Relaxed surfaces of Ti2V3CrB2C4 (Amm2)

Miller indices refer to the conventional cell with roughly a = 3.0 Å, b = 3.0 Å, c = 25.3 Å. A slab's termination, or an adsorbate's site, needn't be the most stable one. Unless it was free, the lattice is the bulk crystal's, which may come from another functional.

A (001) slab (4 B, 8 C, 2 Cr, 4 Ti and 6 V atoms), relaxed in r2SCAN with the first 12 atoms held:
24
Lattice="4.2346 0 0 -0.0205 4.2346 0 0 0 25.0958" pbc="T T F"
C 1.057 1.055 6.098
C 3.164 3.172 6.098
V 3.174 1.055 6.265
V 1.047 3.173 6.265
C 3.174 1.055 8.168
C 1.047 3.172 8.168
Ti 1.057 1.055 8.252
Ti 3.164 3.172 8.252
Cr 3.174 1.055 10.139
Cr 1.047 3.172 10.139
B 1.057 1.055 10.745
B 3.164 3.173 10.745
B 2.111 2.114 11.773
B -0.017 4.231 11.773
V -0.007 2.114 12.405
V 2.1 4.231 12.405
Ti 2.111 2.114 14.349
Ti -0.017 4.231 14.349
C -0.007 2.114 14.432
C 2.1 4.231 14.432
V -0.007 2.114 16.34
V 2.1 4.231 16.34
C 2.111 2.114 16.511
C -0.017 4.231 16.511

A (001) slab with F added as an adsorbate (12 B, 24 C, 6 Cr, 1 F, 12 Ti and 18 V atoms, net moment 0.3 μB), relaxed in r2SCAN with the first 36 atoms held:
73
Lattice="-4.2551 4.2346 0 -4.1937 -8.4691 0 0 0 25.0958" pbc="T T F"
C -4.211 -4.237 6.082
C -6.339 -2.12 6.082
C -2.104 -2.12 6.082
C -4.232 -0.003 6.082
C -2.125 2.114 6.082
C -4.252 4.232 6.082
V -4.201 -6.355 6.253
V -6.329 -4.237 6.253
V -4.222 -2.12 6.253
V -6.349 -0.003 6.253
V -2.115 -0.003 6.253
V -4.242 2.115 6.253
C -4.201 -6.355 8.161
C -6.329 -4.237 8.161
Ti -4.211 -4.238 8.244
Ti -6.339 -2.12 8.244
C -4.222 -2.12 8.161
Ti -2.104 -2.12 8.244
C -6.349 -0.003 8.161
Ti -4.232 -0.003 8.244
C -2.115 -0.003 8.161
C -4.242 2.115 8.161
Ti -2.125 2.114 8.244
Ti -4.252 4.232 8.244
V -4.201 -6.355 10.187
V -6.328 -4.238 10.187
V -4.221 -2.12 10.187
V -6.349 -0.003 10.187
V -2.114 -0.003 10.187
V -4.242 2.114 10.187
B -4.211 -4.238 10.827
B -6.338 -2.121 10.827
B -2.104 -2.121 10.827
B -4.231 -0.003 10.827
B -2.124 2.114 10.827
B -4.252 4.231 10.827
B -5.263 -5.296 11.859
B -7.392 -3.178 11.859
B -3.158 -3.18 11.859
B -5.286 -1.062 11.859
B -1.05 -1.062 11.86
B -3.178 1.055 11.86
Cr -7.381 -5.295 12.448
Cr -3.147 -5.296 12.44
Cr -3.169 -1.063 12.448
Cr -5.275 -3.179 12.454
Cr -5.293 1.058 12.452
Cr -1.063 1.053 12.452
Ti -1.05 -1.062 14.339
Ti -3.178 1.055 14.339
C -7.378 -5.293 14.419
Ti -5.244 -5.295 14.359
C -3.147 -5.296 14.429
Ti -7.391 -3.158 14.36
C -5.275 -3.179 14.429
Ti -3.158 -3.2 14.359
Ti -5.306 -1.063 14.36
C -3.171 -1.065 14.419
C -5.295 1.055 14.427
C -1.061 1.055 14.427
V -7.37 -5.285 16.324
V -5.275 -3.179 16.342
V -3.179 -1.074 16.324
V -1.077 1.039 16.337
V -5.279 1.072 16.337
C -5.293 -5.295 16.491
C -7.391 -3.207 16.491
C -3.159 -3.151 16.491
C -5.257 -1.063 16.491
C -1.05 -1.062 16.489
C -3.178 1.055 16.489
V -3.148 -5.296 16.556
F -3.146 -5.297 18.357

A (001) slab with F added as an adsorbate (12 B, 24 C, 6 Cr, 1 F, 12 Ti and 18 V atoms), relaxed in r2SCAN with the first 36 atoms held:
73
Lattice="-4.2551 4.2346 0 -4.1937 -8.4691 0 0 0 25.0958" pbc="T T F"
C -5.264 -5.297 6.098
C -7.392 -3.179 6.098
C -3.157 -3.179 6.098
C -5.285 -1.062 6.098
C -1.05 -1.062 6.098
C -3.178 1.055 6.098
V -3.147 -5.296 6.265
V -5.275 -3.179 6.265
V -3.168 -1.062 6.265
V -5.295 1.055 6.265
V -1.06 1.055 6.265
V -3.188 3.173 6.265
C -3.147 -5.297 8.168
C -5.274 -3.18 8.168
C -3.167 -1.062 8.168
C -5.295 1.055 8.168
C -1.06 1.055 8.168
C -3.188 3.172 8.168
Ti -5.264 -5.297 8.252
Ti -7.392 -3.179 8.252
Ti -3.157 -3.179 8.252
Ti -5.285 -1.062 8.252
Ti -1.05 -1.062 8.252
Ti -3.178 1.055 8.252
Cr -3.147 -5.297 10.139
Cr -5.274 -3.179 10.139
Cr -3.167 -1.062 10.139
Cr -5.295 1.055 10.139
Cr -1.06 1.055 10.139
Cr -3.188 3.172 10.139
B -5.264 -5.297 10.745
B -7.392 -3.179 10.745
B -3.157 -3.179 10.745
B -5.285 -1.062 10.745
B -1.05 -1.062 10.745
B -3.178 1.055 10.745
B -4.21 -4.24 11.774
B -6.34 -2.12 11.774
B -2.103 -2.121 11.775
B -4.231 -0.003 11.775
B -2.122 2.113 11.773
B -4.252 4.233 11.773
V -4.201 -6.355 12.401
V -6.328 -4.238 12.407
V -4.222 -2.122 12.403
V -6.346 -0.001 12.406
V -2.116 -0.006 12.406
V -4.24 2.115 12.403
Ti -2.104 -2.121 14.346
Ti -4.231 -0.004 14.346
Ti -4.189 -8.453 14.37
Ti -6.298 -6.354 14.37
C -4.201 -6.356 14.427
Ti -4.212 -4.257 14.369
C -6.328 -4.238 14.432
Ti -6.358 -2.123 14.369
C -4.225 -2.125 14.425
C -6.349 -0.004 14.432
C -2.114 -0.003 14.432
C -4.237 2.118 14.425
V -4.232 -2.132 16.339
V -6.335 0.01 16.349
V -2.129 -0.018 16.349
V -4.23 2.125 16.34
V -6.326 -4.236 16.354
C -4.212 -4.21 16.511
C -6.31 -2.122 16.511
C -2.104 -2.121 16.51
C -4.231 -0.004 16.51
C -2.151 2.115 16.512
C -4.25 4.204 16.512
V -4.201 -6.356 16.572
F -4.198 -6.353 18.374
